Relaxed point defects in Sr3SO6 (Cmc21)

Each is one defect in a periodic cell, named by the atoms that it adds and removes. Nearby atoms may have rearranged, and its site needn't be the most stable one. Unless it was free, the lattice is the bulk crystal's, which may come from another functional.

One interstitial H atom (HO36S6Sr18, charge +1), relaxed in r2SCAN:
61
Lattice="-4.8151 5.8354 -6.0518 -4.8151 -5.8354 -6.0518 -9.6302 0 6.0518" pbc="T T T"
Sr -7.54 1.209 -9.287
O -9.563 -0.543 -9.212
O -8.46 -2.614 -8.646
O -12.844 0.07 -7.85
O -6.377 -0.058 -7.809
O -15.988 0.05 -7.829
O -9.55 2.35 -7.757
Sr -14.392 1.307 -6.65
Sr -7.612 -1.216 -6.263
Sr -11.789 -1.142 -6.261
S -9.696 2.024 -6.306
Sr -6.885 4.618 -6.297
O -9.656 0.552 -6.124
O -10.993 2.528 -5.8
O -5.874 -3.194 -5.564
O -8.596 2.651 -5.536
O -15.805 0.047 -4.804
H -14.79 0.046 -4.819
O -6.423 0.031 -4.789
O -13.194 0.054 -4.803
O -9.692 -2.379 -4.717
O -4.775 3.454 -4.741
Sr -6.795 -4.614 -3.334
S -9.72 -2.042 -3.266
Sr -4.848 -1.018 -3.269
Sr -11.801 1.235 -3.336
Sr -7.623 1.237 -3.276
S -4.811 3.816 -3.29
Sr -9.585 4.796 -3.315
O -9.718 -0.572 -3.098
Sr -14.376 -1.198 -3.017
O -6.056 3.317 -2.668
O -10.938 -2.608 -2.632
O -8.538 -2.628 -2.578
O -15.645 3.205 -2.593
O -13.238 3.269 -2.551
O -6.414 0.039 -1.77
O -14.402 -3.489 -1.66
O -12.861 0.014 -1.736
O -3.268 -0.01 -1.747
O -9.697 2.395 -1.683
Sr -7.609 -1.175 -0.28
Sr -4.833 1.043 -0.257
Sr -12.335 4.639 -0.296
S -14.348 -3.813 -0.201
Sr -11.633 -1.145 -0.196
Sr -14.456 1.058 -0.21
S -9.65 2.067 -0.229
O -14.385 -5.283 -0.024
O -9.639 0.597 -0.044
O -13.094 -3.289 0.388
O -8.425 2.629 0.387
O -10.834 2.636 0.458
O -6.373 -0.056 1.258
O -12.9 0.006 1.282
O -3.228 0.034 1.255
O -9.598 -2.374 1.371
Sr -7.619 1.155 2.712
S -9.632 -2.035 2.822
Sr -11.711 1.207 2.805
O -9.664 -0.565 2.989

One interstitial H atom (HO96S16Sr48, charge -1), loosely relaxed in r2SCAN:
161
Lattice="9.6302 -11.6709 0 9.6302 11.6709 0 9.6302 0 12.1037" pbc="T T T"
O 9.62 0.619 0.035
O 8.434 -9.083 0.331
O 10.841 -9.072 0.329
O 6.079 -3.263 0.363
O 3.675 -3.224 0.433
O 13.222 -3.213 0.416
O 15.629 -3.206 0.415
O 8.419 2.661 0.462
O 10.829 2.656 0.474
O 9.635 9.38 0.811
O 8.068 -5.846 1.277
O 11.207 -5.839 1.277
O 3.268 0.038 1.253
O 6.369 0.027 1.308
O 12.895 0.055 1.309
O 15.994 0.051 1.25
O 4.799 3.451 1.337
O 14.465 3.455 1.303
O 8.049 5.81 1.258
O 11.208 5.817 1.252
O 9.634 -2.38 1.372
S 19.262 -2.043 2.303
O 19.246 -0.574 2.539
Sr 11.639 -10.511 2.761
S 14.415 -7.882 2.792
Sr 9.64 -6.857 2.784
Sr 6.875 -4.623 2.77
Sr 12.399 -4.621 2.776
Sr 16.488 -4.643 2.758
O 18.036 -2.637 2.835
S 9.635 -2.033 2.822
Sr 4.784 -1.029 2.781
Sr 14.474 -1.015 2.772
Sr 7.562 1.222 2.818
Sr 11.697 1.236 2.821
Sr 17.247 1.176 2.761
S 14.478 3.804 2.755
Sr 9.632 4.814 2.778
Sr 12.404 7.033 2.752
O 10.871 9.06 2.836
O 14.483 5.278 2.899
O 14.41 -6.409 2.951
O 9.636 -0.56 2.978
O 13.208 -8.45 3.435
O 15.685 3.241 3.401
O 13.276 3.252 3.418
O 8.43 -2.593 3.476
O 10.838 -2.595 3.476
O 5.985 3.232 3.452
O 11.202 -5.809 4.299
O 17.672 -5.837 4.292
O 6.345 0.016 4.313
O 12.916 0.021 4.311
O 16.076 -0.025 4.292
O 22.444 -0.034 4.294
O 9.632 2.405 4.335
O 11.219 5.838 4.288
O 17.702 5.856 4.293
O 14.45 8.237 4.331
O 14.443 -3.454 4.372
O 19.264 2.37 4.414
H 19.243 -2.478 5.264
Sr 14.367 -10.673 5.823
Sr 12.394 -7.022 5.805
Sr 16.478 -7.031 5.809
Sr 9.63 -4.772 5.805
Sr 19.262 -4.8 5.821
S 14.425 -3.801 5.824
Sr 17.28 -1.286 5.799
Sr 21.248 -1.297 5.807
Sr 7.566 -1.187 5.807
Sr 11.698 -1.187 5.805
Sr 14.523 1.002 5.824
S 9.635 2.051 5.787
Sr 12.419 4.645 5.801
Sr 16.505 4.642 5.797
S 14.475 7.861 5.777
O 9.636 0.576 5.929
S 19.266 2.067 5.877
O 14.486 6.384 5.893
O 14.423 -5.274 5.977
O 19.264 0.604 6.088
O 8.43 2.604 6.444
O 10.841 2.606 6.438
O 15.688 8.412 6.421
O 13.209 -3.244 6.46
O 15.617 -3.242 6.498
O 20.47 2.649 6.515
O 18.064 2.652 6.519
O 13.283 8.397 6.466
O 17.668 -5.871 7.348
O 11.19 -5.827 7.318
O 9.628 -2.374 7.303
O 6.35 -0.007 7.323
O 12.915 -0.005 7.322
O 11.236 5.803 7.345
O 17.69 5.848 7.315
O 14.42 -8.233 7.373
O 22.452 -0.052 7.359
O 16.076 -0.041 7.355
O 14.469 3.451 7.355
O 19.286 -2.542 7.832
Sr 17.194 -10.448 8.804
S 14.415 -7.882 8.826
Sr 19.27 -6.898 8.825
Sr 12.398 -4.625 8.82
S 9.625 -2.018 8.756
Sr 14.48 -1.03 8.849
Sr 11.7 1.217 8.808
S 14.472 3.8 8.808
Sr 19.253 4.808 8.819
Sr 16.487 7.052 8.816
Sr 16.527 -4.637 8.869
Sr 21.995 -4.621 8.864
Sr 24.05 -1.026 8.86
O 9.628 -0.544 8.892
Sr 17.265 1.165 8.854
Sr 21.259 1.159 8.851
O 14.417 -6.408 8.976
O 14.469 5.276 8.958
S 19.276 -2.163 9.245
O 10.83 -2.576 9.407
O 19.271 -0.683 9.399
O 18.045 9.1 9.402
O 15.615 -8.441 9.486
O 13.271 3.242 9.464
O 15.68 3.24 9.456
O 22.838 3.229 9.475
O 18.074 -2.721 9.926
O 20.473 -2.715 9.938
O 19.267 -9.222 10.319
O 12.919 0.056 10.325
O 25.614 0.061 10.325
O 17.675 5.853 10.335
O 20.826 5.85 10.335
O 17.705 -5.881 10.354
O 20.832 -5.871 10.355
O 14.443 -3.428 10.39
O 24.062 -3.448 10.415
O 16.04 0.023 10.38
O 22.487 0.025 10.381
O 19.264 2.393 10.472
O 19.276 -11.09 11.848
S 19.27 -9.618 11.762
Sr 19.263 -4.79 11.83
S 14.479 -3.791 11.839
Sr 11.738 -1.194 11.824
Sr 26.805 -1.171 11.826
Sr 16.477 4.644 11.842
Sr 22.034 4.641 11.835
Sr 16.508 -7.055 11.866
Sr 22.026 -7.047 11.87
S 24.058 -3.776 11.872
Sr 17.242 -1.16 11.913
Sr 21.287 -1.146 11.923
Sr 14.464 1.073 11.865
Sr 24.062 1.089 11.856
S 19.256 2.084 11.934
Sr 19.253 6.873 11.856
O 14.462 -5.266 11.967
O 24.062 -5.249 12.042
